Relaxed point defects in BaAl2O4 (P63)

Each is one defect in a periodic cell, named by the atoms that it adds and removes. Nearby atoms may have rearranged, and its site needn't be the most stable one. Unless it was free, the lattice is the bulk crystal's, which may come from another functional.

One interstitial Co atom (Al32Ba16CoO64, charge +3, atomic moments summing to 1.9 μB), loosely relaxed in r2SCAN:
113
Lattice="10.4577 0 0 5.2289 9.0567 0 0 0 17.5781" pbc="T T T"
O 7.713 0.771 0.019
O 5.347 6.199 0.014
Ba 10.359 9.04 0
O 2.468 1.873 0.123
O 10.467 5.642 0.171
Al 7.935 1.655 1.484
O 9.604 2.084 1.523
Al 5.358 6.066 1.75
Al 2.599 1.515 1.83
O 6.847 2.941 1.847
Al 10.643 5.985 1.869
O 7.317 8.9 2.032
O 12.339 6.389 2.142
O 4.51 4.594 2.229
O 9.733 7.43 2.231
O 4.279 1.668 2.298
O 7.042 6.057 2.279
O 4.532 7.509 2.363
Al 5.29 3.066 2.632
Al 8.048 7.435 2.634
O 7.686 0.409 2.741
Al 13.314 7.685 2.66
Al 10.337 2.906 2.832
O 10.165 4.623 2.869
O 1.565 2.425 2.969
Ba 5.863 9.019 4.292
O 9.419 2.209 4.387
O 5.515 3.004 4.383
Ba 13.037 4.545 4.35
O 8.043 7.541 4.418
O 13.125 7.87 4.45
Ba 5.016 0.128 4.493
Co 8.269 0.625 4.464
Ba 7.802 4.667 4.565
O 10.787 4.475 5.9
Al 10.143 2.859 6.073
Al 5.191 3.105 6.115
Al 7.867 7.578 6.199
Al 12.987 7.604 6.226
O 8.363 0.279 6.263
O 3.46 2.984 6.406
O 11.328 1.671 6.483
O 11.321 7.339 6.542
O 6.148 7.503 6.512
O 3.262 0.102 6.578
O 5.875 4.614 6.644
O 13.997 6.31 6.671
O 6.003 1.709 6.79
O 8.694 6.2 6.791
Al 10.403 5.862 6.946
O 8.659 2.966 6.973
Al 2.536 1.633 7.052
Al 5.23 6.15 7.141
Al 7.657 1.596 7.278
O 10.622 5.467 8.626
O 7.796 0.88 8.827
O 2.54 1.693 8.796
Ba 0.038 0.026 8.92
Ba 5.106 0.05 8.897
Ba 2.728 4.53 8.906
O 5.284 6.236 8.885
Ba 7.797 4.729 8.988
Al 10.483 5.902 10.341
Al 7.804 1.394 10.522
O 9.384 7.262 10.535
Al 2.572 1.553 10.563
Al 5.187 6.104 10.65
O 6.851 2.852 10.713
O 12.14 6.187 10.769
O 9.501 1.625 10.868
O 7.121 9.034 10.931
O 4.249 1.634 11.042
O 4.479 4.534 10.992
O 9.686 4.545 11.095
O 12.073 2.877 11.176
O 6.826 6.18 11.248
O 14.678 7.462 11.175
O 7.041 0.028 11.285
Al 5.261 3.019 11.441
Al 10.356 2.997 11.534
Al 7.911 7.548 11.452
Al 12.965 7.502 11.559
Ba 0.032 0.025 13.165
O 5.439 3.021 13.181
Ba 13.042 4.49 13.21
O 8.222 7.68 13.177
Ba 5.318 0.083 13.315
O 10.117 2.884 13.264
Ba 7.869 4.584 13.255
O 12.692 7.205 13.254
Al 5.302 3.044 14.926
Al 13.047 7.453 14.936
Al 7.952 7.614 14.915
Al 10.388 2.957 14.991
O 13.81 9.024 15.113
O 6.235 7.424 15.209
O 0.99 1.607 15.333
O 11.184 4.492 15.33
O 3.603 2.945 15.363
O 3.638 6.127 15.387
O 6.149 1.618 15.488
O 6.054 4.533 15.455
O 8.843 6.222 15.51
O 3.326 0.044 15.628
O 8.826 2.759 15.778
Al 5.323 6.074 15.834
O 11.506 7.372 15.77
Al 7.818 1.326 15.907
Al 2.62 1.622 15.943
Al 10.504 5.957 16.002
Ba 0.093 0.034 17.409
Ba 7.885 4.618 17.516
Ba 2.729 4.652 17.45

One interstitial Co atom (Al32Ba16CoO64, charge +1, atomic moments summing to 2 μB), loosely relaxed in r2SCAN:
113
Lattice="10.4577 0 0 5.2289 9.0567 0 0 0 17.5781" pbc="T T T"
Ba 5.179 0.038 0.001
Ba 2.628 4.499 0.041
O 5.544 5.868 0.043
O 11.103 6.414 0.025
O 7.781 1.286 0.071
O 2.357 1.655 0.09
O 9.86 4.405 1.621
Al 10.364 6.071 1.561
Al 5.095 5.946 1.724
O 9.093 7.226 1.713
Al 7.834 1.435 1.81
Al 2.517 1.508 1.818
O 14.273 7.138 1.772
O 4.244 1.514 2.2
O 9.525 1.581 2.25
O 6.896 2.874 2.201
O 4.439 4.397 2.222
O 6.96 9.055 2.223
O 7.065 0.017 2.51
O 1.683 2.859 2.56
Al 10.401 3.062 2.605
Al 5.214 2.895 2.674
O 6.495 6.303 2.682
Al 7.713 7.558 2.694
Al 12.939 7.48 2.819
O 11.557 6.331 2.858
O 9.986 3.476 4.276
O 5.228 2.872 4.444
Ba 7.574 4.608 4.427
Co 10.757 5.443 4.371
O 8.139 7.671 4.396
Ba 5.251 8.995 4.36
Ba 5.195 0.03 4.5
O 13.523 7.317 4.459
Ba 2.965 4.442 4.553
Al 10.385 3.12 5.967
O 1.059 1.804 6.121
Al 7.899 7.598 6.136
Al 5.284 2.941 6.212
Al 13.208 7.52 6.175
O 11.165 4.684 6.279
O 6.182 7.396 6.415
O 11.478 7.503 6.517
O 8.683 0.022 6.559
O 5.965 4.508 6.551
O 6.244 1.582 6.671
O 8.813 6.226 6.722
O 3.312 0.044 6.763
O 3.636 2.902 6.773
O 8.861 2.897 6.769
O 3.594 6.177 6.922
Al 2.525 1.578 7.07
Al 5.333 6.038 7.127
Al 10.53 6.128 7.062
Al 7.919 1.47 7.156
O 2.111 1.66 8.77
O 10.728 5.992 8.776
O 5.673 6.053 8.824
Ba 10.539 9.049 8.827
Ba 15.654 9.018 8.82
O 7.865 1.322 8.894
Ba 2.673 4.529 8.949
Ba 7.927 4.51 8.862
Al 2.533 1.537 10.482
Al 10.522 6.026 10.519
Al 5.332 6.051 10.536
Al 7.876 1.463 10.639
O 4.277 1.706 10.646
O 14.737 7.435 10.737
O 9.731 4.517 10.912
O 9.534 7.421 10.875
O 4.529 4.562 10.976
O 9.564 1.62 11.085
O 6.917 2.878 11.054
O 12.14 6.138 11.149
O 7.175 9.049 11.059
O 1.715 2.906 11.204
O 12.381 9.038 11.245
O 6.909 6.167 11.261
Al 5.195 2.997 11.41
Al 10.461 3.053 11.545
Al 13.179 7.495 11.525
Al 7.929 7.549 11.555
O 5.008 2.823 13.143
Ba 5.22 0.002 13.212
Ba 7.858 4.538 13.233
O 13.589 7.312 13.205
Ba 5.312 9.029 13.223
O 10.337 3.233 13.267
Ba 2.617 4.51 13.289
O 8.134 7.542 13.297
Al 5.182 2.967 14.879
Al 13.194 7.485 14.893
Al 10.419 3.032 14.992
O 11.449 7.351 15.036
Al 7.936 7.546 15.04
O 5.957 4.501 15.222
O 0.923 1.597 15.292
O 13.831 9.048 15.335
O 6.155 1.606 15.396
O 6.213 7.387 15.361
O 3.551 2.921 15.512
O 8.758 2.862 15.514
O 3.342 0.036 15.554
O 11.188 4.477 15.603
O 3.577 6.155 15.655
O 8.871 6.216 15.71
Al 7.821 1.436 15.902
Al 2.548 1.547 15.937
Al 5.301 5.984 15.888
Al 10.614 6.097 15.926
Ba 7.782 4.4 17.514
Ba 15.632 8.985 17.553

One interstitial Co atom (Al32Ba16CoO64, charge -1), relaxed in r2SCAN:
113
Lattice="10.4577 0 0 5.2289 9.0567 0 0 0 17.5781" pbc="T T T"
O 2.831 1.928 0
Ba 7.806 4.45 0.039
O 5.264 6.016 0.029
O 8.25 1.336 0.051
Ba 13.119 4.613 0.079
O 9.953 6.181 0.059
Ba 5.003 0.004 0.246
Al 2.45 1.659 1.737
O 7.318 8.885 1.69
Al 7.867 1.438 1.751
Al 5.253 6.044 1.794
Al 10.367 5.968 1.761
O 6.771 2.807 1.87
O 12.093 6.223 1.993
Co 0.368 0.602 2.22
O 12.342 3.297 2.227
O 9.768 4.368 2.156
O 4.532 4.533 2.307
O 6.919 6.097 2.323
O 14.73 7.432 2.27
O 12.245 9.055 2.257
O 4.127 1.607 2.423
O 9.526 7.274 2.57
Al 5.222 2.956 2.672
Al 13.013 7.545 2.681
Al 7.8 7.556 2.73
O 9.283 1.692 2.753
Al 10.671 2.92 2.76
Ba 8.01 4.328 4.268
O 5.626 2.904 4.38
Ba 2.674 4.557 4.363
O 12.904 7.408 4.433
O 7.604 7.927 4.427
O 10.738 3.275 4.53
Ba 10.393 9.04 4.461
Ba 15.596 9.024 4.733
Al 5.308 2.967 6.091
Al 7.807 7.549 6.119
Al 10.52 3.046 6.244
Al 13.003 7.447 6.178
O 3.57 2.809 6.296
O 8.807 6.116 6.251
O 8.792 2.791 6.486
O 5.949 4.474 6.687
O 3.563 6.113 6.674
O 13.739 8.953 6.661
O 0.962 1.628 6.808
O 6.149 1.59 6.784
O 6.203 7.352 6.8
O 11.382 7.378 6.787
O 8.58 8.978 6.783
Al 2.699 1.518 7.094
Al 7.863 1.451 7.109
O 11.077 4.495 7.057
Al 5.222 5.968 7.197
Al 10.304 6.064 7.152
O 8.077 1.469 8.833
O 3.018 1.811 8.794
Ba 2.673 4.515 8.812
Ba 7.807 4.462 8.761
O 9.838 6.325 8.821
Ba 5.181 8.971 8.841
Ba 5.218 0.001 8.872
O 5.184 5.894 8.956
Al 2.698 1.558 10.493
Al 10.328 6.076 10.481
Al 7.878 1.511 10.554
O 12.075 6.219 10.649
O 7.185 9.036 10.642
Al 5.227 5.997 10.709
O 6.876 2.926 10.799
O 9.722 4.494 10.906
O 1.676 2.884 10.986
O 7.106 0.033 11.073
O 14.694 7.391 11.136
O 4.27 1.603 11.244
O 9.509 1.629 11.175
O 6.898 6.214 11.19
O 4.544 4.506 11.349
O 9.556 7.395 11.314
Al 10.479 3.044 11.499
Al 12.965 7.502 11.458
Al 7.84 7.661 11.51
Al 5.324 2.947 11.599
Ba 10.425 0.049 13.197
O 10.515 3.206 13.241
Ba 7.894 4.488 13.185
Ba 13 4.504 13.245
O 12.716 7.278 13.179
O 7.725 8.123 13.189
O 5.781 2.723 13.269
Ba 10.438 9.023 13.339
Al 5.34 2.929 14.948
Al 12.994 7.48 14.904
Al 7.81 7.637 14.865
O 3.594 2.808 15.041
Al 10.442 3.062 14.991
O 8.85 6.237 15.036
O 13.729 9.055 15.147
O 6.146 7.33 15.264
O 0.959 1.656 15.387
O 8.738 2.864 15.36
O 5.975 4.486 15.39
O 3.558 6.137 15.36
O 11.128 4.549 15.612
O 11.423 7.444 15.644
O 8.501 9.018 15.669
O 6.129 1.617 15.786
Al 7.863 1.442 15.932
Al 2.653 1.59 15.882
Al 5.225 5.977 15.853
Al 10.353 6.097 15.937
Ba 5.262 8.927 17.295

One interstitial Co atom (Al32Ba16CoO64, atomic moments summing to 1.3 μB), loosely relaxed in r2SCAN:
113
Lattice="10.4577 0 0 5.2289 9.0567 0 0 0 17.5781" pbc="T T T"
Ba 10.299 9.05 0.049
O 7.516 0.876 0.108
O 2.55 1.744 0.067
Co 9.572 2.492 0.052
Ba 12.916 4.523 0.06
Ba 7.88 4.806 0.114
O 5.475 6.047 0.064
Al 10.47 6.147 1.74
Al 7.778 1.448 1.752
Al 2.558 1.591 1.801
O 9.539 1.822 1.829
Al 5.253 6.067 1.799
O 1.839 0.024 2.108
O 6.876 2.915 2.095
O 14.771 7.505 2.106
O 4.476 4.564 2.237
O 12.147 6.28 2.164
O 9.51 7.534 2.189
O 4.252 1.642 2.267
O 9.727 4.713 2.388
O 12.121 2.925 2.505
O 6.878 6.242 2.464
Al 5.228 3.039 2.678
Al 10.386 3.121 2.689
O 7.334 0.123 2.802
Al 13.171 7.532 2.806
Al 7.865 7.672 2.765
Ba 10.425 0.017 4.365
O 9.971 2.831 4.372
O 5.294 3.036 4.429
Ba 5.247 0.092 4.504
Ba 2.673 4.475 4.468
Ba 7.786 4.552 4.472
O 13.4 7.123 4.491
O 7.992 7.958 4.473
Al 10.343 2.969 6.082
Al 5.234 3.029 6.181
Al 13.144 7.475 6.181
Al 7.831 7.657 6.183
O 8.558 0.027 6.417
O 0.955 1.626 6.4
O 11.112 4.517 6.408
O 6.11 7.436 6.414
O 11.421 7.41 6.547
O 3.554 2.916 6.639
O 8.752 6.209 6.566
O 6.132 1.622 6.681
O 5.969 4.53 6.662
O 8.783 2.867 6.881
O 3.259 0.012 6.993
Al 10.441 6.023 7.007
O 14.033 6.215 7.019
Al 7.81 1.428 7.132
Al 2.526 1.599 7.16
Al 5.319 6.071 7.162
Ba 10.443 0.006 8.747
O 7.765 1.086 8.841
Ba 7.902 4.531 8.847
O 10.475 5.942 8.766
O 5.736 6.186 8.849
O 2.204 1.896 8.856
Ba 13.012 4.582 8.863
Ba 10.462 8.983 8.856
Al 10.446 6.004 10.526
Al 5.307 6.085 10.535
Al 7.831 1.413 10.55
Al 2.5 1.567 10.55
O 14.703 7.449 10.801
O 7.09 9.016 10.812
O 9.529 1.612 10.907
O 4.234 1.652 10.857
O 6.892 2.864 10.875
O 4.509 4.55 10.868
O 12.112 6.145 11.012
O 9.499 7.403 10.955
O 9.712 4.516 11.057
O 12.339 9.053 11.293
O 1.627 2.812 11.43
Al 5.214 3.019 11.368
O 6.852 6.181 11.353
Al 13.111 7.49 11.511
Al 7.854 7.611 11.504
Al 10.347 2.984 11.612
O 5.231 3.014 13.125
Ba 5.223 0.054 13.224
Ba 7.761 4.514 13.229
O 13.384 7.266 13.215
O 7.958 7.942 13.212
Ba 15.679 9.055 13.155
O 9.94 2.901 13.318
Ba 2.683 4.509 13.253
Al 5.254 3.002 14.884
Al 13.138 7.489 14.927
Al 7.84 7.606 14.909
Al 10.413 2.996 15.006
O 1 1.606 15.231
O 11.182 4.559 15.25
O 6.21 1.623 15.34
O 8.777 6.174 15.297
O 6.145 7.354 15.281
O 11.412 7.443 15.262
O 13.861 9.044 15.28
O 3.583 2.894 15.358
O 5.989 4.501 15.375
O 13.986 6.131 15.644
O 8.514 9.029 15.666
Al 10.461 6.067 15.791
Al 2.598 1.569 15.912
O 8.869 2.795 15.888
Al 5.248 5.982 15.908
Al 7.796 1.335 16.003
Ba 5.391 8.869 17.514
O 10.422 6.136 17.553

One interstitial Co atom (Al32Ba16CoO64, charge +2, atomic moments summing to 2.9 μB), relaxed in r2SCAN:
113
Lattice="10.4577 0 0 5.2289 9.0567 0 0 0 17.5781" pbc="T T T"
Ba 2.666 4.508 0.03
O 11.136 6.357 0.017
O 7.949 1.514 0.124
O 5.512 5.88 0.058
O 2.229 1.338 0.151
Al 10.381 6.165 1.554
O 9.142 7.371 1.629
Al 5.102 6.055 1.748
O 14.335 7.312 1.738
Al 2.518 1.489 1.874
Al 7.838 1.591 1.876
O 9.742 4.576 1.873
O 4.261 1.688 2.044
O 6.831 3.003 2.21
O 4.35 4.567 2.285
O 7.074 0.115 2.464
O 12.111 2.912 2.462
O 9.412 1.832 2.638
Al 5.144 3.058 2.634
O 6.533 6.374 2.686
O 2.083 0.073 2.823
Al 10.43 3.247 2.776
Al 7.86 7.475 2.777
Al 12.965 7.579 2.77
O 11.57 6.438 2.851
Ba 5.094 0.217 4.291
O 5.109 2.956 4.413
Co 10.404 5.988 4.425
O 8.667 7.018 4.369
O 13.571 7.347 4.384
Ba 15.635 8.985 4.408
O 10.406 3.955 4.479
Ba 2.792 4.43 4.535
Ba 7.531 4.401 4.461
O 11.397 6.859 5.966
Al 10.372 3.088 6.109
O 6.291 7.099 6.099
Al 13.144 7.33 6.07
Al 8.018 7.36 6.067
O 11.395 1.671 6.176
Al 5.175 2.878 6.192
O 8.701 2.663 6.328
O 8.483 8.996 6.421
O 6.093 1.439 6.548
O 3.521 2.803 6.702
O 5.964 4.337 6.695
O 3.598 5.999 6.745
O 13.631 8.843 6.765
O 8.859 6.103 6.941
Al 2.482 1.421 6.987
Al 5.336 5.946 7.034
Al 7.769 1.387 7.072
O 11.035 4.275 7.172
Al 10.567 5.94 7.262
O 2.306 1.314 8.729
O 5.596 6.179 8.738
O 7.763 1.59 8.818
O 11.067 6.503 8.809
Ba 5.204 0.062 8.855
Ba 2.669 4.438 8.929
Ba 7.812 4.423 8.896
Ba 15.585 9.023 8.87
Al 2.556 1.436 10.48
Al 5.348 6.055 10.477
Al 10.624 6.133 10.487
Al 7.836 1.499 10.588
O 9.871 4.553 10.645
O 4.281 1.666 10.746
O 4.33 7.431 10.815
O 4.577 4.545 10.917
O 9.556 7.444 10.921
O 9.537 1.661 10.997
O 1.723 2.86 11.05
O 6.966 6.093 11.128
O 7.152 9.005 11.138
O 12.376 9.015 11.056
O 6.898 2.85 11.191
O 12.182 6.119 11.267
Al 10.483 3.091 11.413
Al 5.167 2.995 11.48
Al 7.927 7.489 11.549
Al 13.193 7.527 11.518
Ba 0.093 0.01 13.194
O 4.891 2.863 13.213
O 10.383 3.31 13.153
Ba 7.846 4.536 13.235
O 13.531 7.511 13.222
Ba 10.453 9.046 13.177
Ba 13.059 4.548 13.265
O 8.1 7.412 13.291
Al 5.169 2.967 14.946
Al 10.454 3.089 14.895
Al 13.186 7.557 14.921
Al 7.941 7.528 15.031
O 11.445 7.426 15.09
O 11.413 1.665 15.248
O 5.947 4.514 15.245
O 6.216 1.645 15.418
O 8.792 2.934 15.421
O 6.218 7.409 15.392
O 3.364 0.037 15.47
O 8.618 0.026 15.462
O 11.24 4.519 15.523
O 3.573 6.182 15.614
O 3.606 2.854 15.738
O 8.891 6.221 15.732
Al 7.883 1.533 15.93
Al 5.293 6.002 15.893
Al 10.636 6.113 15.91
Al 2.529 1.485 15.988
Ba 5.212 0.091 17.51
Ba 7.808 4.467 17.521
Ba 15.589 8.962 17.482
